Relaxed structures: P4/nmm Bi2OS2(001) on Fm-3m MnSe(100)

2 cells of Bi2OS2(001) on 1 of MnSe(100), with [100] along [011]; the film is strained by −3.3% and −3.4% in the plane and +3.4% along its normal. The learned potential PET-MAD placed the film on the substrate, for up to three pairs of terminations. DFT then relaxed up to 6 Å on each side of the interface, with the rest of the substrate held and the rest of the film rigid, and the same atoms of each slab alone.

The interface (16 Bi, 18 Mn, 8 O, 16 S and 18 Se atoms), relaxed in r2SCAN+rVV10:
76
Lattice="3.8196 0 0 0 7.63 0 0 0 64" pbc="T T F"
Se 1.908 1.881 6.767
Se 1.908 5.695 6.767
Mn 3.817 3.79 6.99
Mn 3.817 7.606 6.99
Mn 1.91 1.881 9.518
Mn 1.91 5.696 9.519
Se 0 3.786 9.627
Se 0 7.6 9.627
Se 1.91 1.88 12.334
Mn 0 3.788 12.334
Se 1.91 5.695 12.334
Mn 0 7.603 12.334
Mn 1.91 1.885 15.033
Se 0 3.792 15.033
Mn 1.91 5.7 15.033
Se 0 7.607 15.033
Se 1.91 1.889 17.732
Mn 0 3.797 17.732
Se 1.91 5.704 17.732
Mn 0 7.612 17.732
Mn 1.91 1.894 20.431
Se 0 3.801 20.431
Mn 1.91 5.709 20.431
Se 0 7.616 20.431
Se 1.91 1.898 23.131
Mn 0 3.806 23.131
Se 1.91 5.713 23.131
Mn 0 7.621 23.131
Se 0.004 7.617 25.85
Mn 1.914 1.895 25.868
Se 0.004 3.802 25.85
Mn 1.914 5.71 25.869
Mn 0.001 0.013 28.549
Se 1.912 1.909 28.568
Mn 0.001 3.827 28.55
Se 1.912 5.724 28.569
S 0.002 3.813 31.231
S 0.002 7.628 31.23
Bi 1.909 1.909 31.819
Bi 1.909 5.724 31.821
S 1.898 1.915 34.35
S 1.898 5.731 34.352
Bi 3.808 0.008 35.793
Bi 3.808 3.823 35.793
O 1.897 0.008 37.092
O 3.808 1.916 37.094
O 1.897 3.823 37.092
O 3.808 5.731 37.094
Bi 1.898 1.916 38.393
Bi 1.898 5.731 38.393
S 3.806 0.008 39.819
S 3.806 3.823 39.819
Bi 3.809 0.008 42.337
Bi 3.809 3.823 42.337
S 1.901 1.914 42.862
S 1.901 5.729 42.862
S 3.811 0.007 45.721
S 3.811 3.822 45.721
Bi 1.9 1.915 46.246
Bi 1.9 5.73 46.246
S 1.897 1.915 48.765
S 1.897 5.73 48.765
Bi 3.808 0.008 50.192
Bi 3.808 3.823 50.192
O 1.897 0.008 51.491
O 3.808 1.916 51.493
O 1.897 3.823 51.491
O 3.808 5.731 51.493
Bi 1.898 1.916 52.792
Bi 1.898 5.731 52.792
S 3.802 0.004 54.203
S 3.802 3.819 54.203
Bi 3.806 0.015 56.709
Bi 3.806 3.83 56.709
S 1.903 1.922 57.243
S 1.903 5.736 57.243

The strained slab of P4/nmm Bi2OS2(001) alone (16 Bi, 8 O and 16 S atoms), relaxed in r2SCAN+rVV10:
40
Lattice="3.8196 0 0 0 7.63 0 0 0 40.32" pbc="T T F"
S 3.814 0.01 7.162
S 3.814 3.825 7.162
Bi 1.902 1.917 7.737
Bi 1.902 5.732 7.737
S 1.898 1.917 10.238
S 1.898 5.732 10.238
Bi 3.808 0.009 11.661
Bi 3.808 3.824 11.661
O 1.897 0.009 12.959
O 3.808 1.917 12.961
O 1.897 3.824 12.959
O 3.808 5.732 12.961
Bi 1.898 1.916 14.26
Bi 1.898 5.731 14.26
S 3.806 0.008 15.686
S 3.806 3.823 15.686
Bi 3.809 0.009 18.204
Bi 3.809 3.824 18.204
S 1.901 1.915 18.73
S 1.901 5.73 18.73
S 3.811 0.007 21.588
S 3.811 3.822 21.588
Bi 1.9 1.916 22.113
Bi 1.9 5.731 22.113
S 1.897 1.916 24.633
S 1.897 5.731 24.633
Bi 3.808 0.009 26.059
Bi 3.808 3.824 26.059
O 1.897 0.009 27.358
O 3.808 1.917 27.36
O 1.897 3.824 27.358
O 3.808 5.732 27.36
Bi 1.898 1.916 28.659
Bi 1.898 5.731 28.659
S 3.802 0.005 30.07
S 3.802 3.82 30.07
Bi 3.806 0.015 32.576
Bi 3.806 3.83 32.576
S 1.903 1.922 33.111
S 1.903 5.737 33.111
